Relaxed surfaces of NdZnGa3 (I-4m2)

Miller indices refer to the conventional cell with roughly a = 4.2 Å, c = 10.8 Å. A slab's termination, or an adsorbate's site, needn't be the most stable one. Unless it was free, the lattice is the bulk crystal's, which may come from another functional.

A (112) slab (12 Ga, 4 Nd and 4 Zn atoms), relaxed in RPBE:
20
Lattice="6.1219 0 0 0 6.239 0 0 0 24.7462" pbc="T T F"
Ga 0.03 3.44 7.749
Zn 1.729 1.596 8.219
Ga 4.351 1.613 8.178
Nd 3.066 4.657 8.49
Ga 0 5.894 8.479
Ga 3.078 2.142 10.527
Ga 1.398 0.129 10.857
Zn 4.717 0.129 10.874
Nd 6.114 3.268 11.077
Ga 3.069 4.461 11.638
Ga 0.008 0.508 13.108
Nd 3.054 1.701 13.669
Zn 1.656 4.84 13.872
Ga 4.459 4.84 13.89
Ga 0.017 2.827 14.219
Nd 0.005 0.312 16.256
Ga 3.06 5.315 16.268
Zn 4.79 3.374 16.527
Ga 1.29 3.356 16.568
Ga 3.091 1.53 16.997

A (112) slab with H added as an adsorbate (12 Ga, 1 H, 4 Nd and 4 Zn atoms), relaxed in RPBE with the first 10 atoms held:
21
Lattice="6.1219 0 0 0 6.239 0 0 0 24.7462" pbc="T T F"
Ga 0.03 3.44 6.499
Ga 4.351 1.613 6.928
Zn 1.729 1.596 6.969
Nd 3.066 4.657 7.24
Ga 0 5.894 7.229
Ga 3.078 2.142 9.277
Ga 1.398 0.129 9.607
Zn 4.717 0.129 9.624
Nd 6.114 3.268 9.827
Ga 3.069 4.461 10.388
Ga 0.019 0.562 11.849
Nd 3.054 1.79 12.572
Zn 1.674 4.894 12.609
Ga 4.454 4.896 12.602
Ga 0.025 2.89 12.907
Nd 6.112 0.343 14.954
Ga 3.066 5.404 14.963
Zn 4.779 3.471 15.15
Ga 1.259 3.483 15.225
Ga 3.061 1.66 15.782
H 3.056 1.479 17.362

A (112) slab with H added as an adsorbate (12 Ga, 1 H, 4 Nd and 4 Zn atoms), relaxed in RPBE with the first 10 atoms held:
21
Lattice="6.1219 0 0 0 6.239 0 0 0 24.7462" pbc="T T F"
Ga 0.03 3.44 6.499
Ga 4.351 1.613 6.928
Zn 1.729 1.596 6.969
Nd 3.066 4.657 7.24
Ga 0 5.894 7.229
Ga 3.078 2.142 9.277
Ga 1.398 0.129 9.607
Zn 4.717 0.129 9.624
Nd 6.114 3.268 9.827
Ga 3.069 4.461 10.388
Ga 0.06 0.58 11.882
Nd 3.071 1.788 12.511
Zn 1.68 4.894 12.593
Ga 4.52 4.891 12.553
Ga 6.117 2.879 12.954
Ga 3.267 5.441 14.856
Nd 0.224 0.458 15.097
Ga 1.421 3.57 15.087
Zn 4.934 3.511 15.436
Ga 3.168 1.657 15.752
H 2.044 1.101 16.852

A (112) slab with H added as an adsorbate (12 Ga, 1 H, 4 Nd and 4 Zn atoms), relaxed in RPBE with the first 10 atoms held:
21
Lattice="6.1219 0 0 0 6.239 0 0 0 24.7462" pbc="T T F"
Ga 0.03 3.44 6.499
Ga 4.351 1.613 6.928
Zn 1.729 1.596 6.969
Nd 3.066 4.657 7.24
Ga 0 5.894 7.229
Ga 3.078 2.142 9.277
Ga 1.398 0.129 9.607
Zn 4.717 0.129 9.624
Nd 6.114 3.268 9.827
Ga 3.069 4.461 10.388
Ga 6.114 0.537 11.86
Nd 3.041 1.739 12.495
Ga 4.453 4.845 12.638
Zn 1.676 4.893 12.613
Ga 0.053 2.882 12.936
H 4.216 1.747 14.481
Nd 6.032 0.37 14.994
Ga 3.004 5.297 15.028
Ga 1.319 3.307 15.247
Zn 4.855 3.508 15.578
Ga 3.105 1.523 16.077

A (112) slab with CO added as an adsorbate (1 C, 12 Ga, 4 Nd, 1 O and 4 Zn atoms), relaxed in RPBE with the first 10 atoms held:
22
Lattice="6.1219 0 0 0 6.239 0 0 0 24.7462" pbc="T T F"
Ga 0.03 3.44 6.499
Ga 4.351 1.613 6.928
Zn 1.729 1.596 6.969
Nd 3.066 4.657 7.24
Ga 0 5.894 7.229
Ga 3.078 2.142 9.277
Ga 1.398 0.129 9.607
Zn 4.717 0.129 9.624
Nd 6.114 3.268 9.827
Ga 3.069 4.461 10.388
Ga 0.01 0.502 11.848
Nd 3.055 1.704 12.421
Zn 1.649 4.833 12.617
Ga 4.474 4.835 12.63
Ga 0.019 2.815 12.974
Ga 3.06 5.343 14.964
Nd 6.12 0.323 15.069
Ga 1.305 3.383 15.316
Zn 4.792 3.4 15.275
Ga 3.101 1.549 15.768
C 6.074 6.008 17.646
O 6.046 5.743 18.762
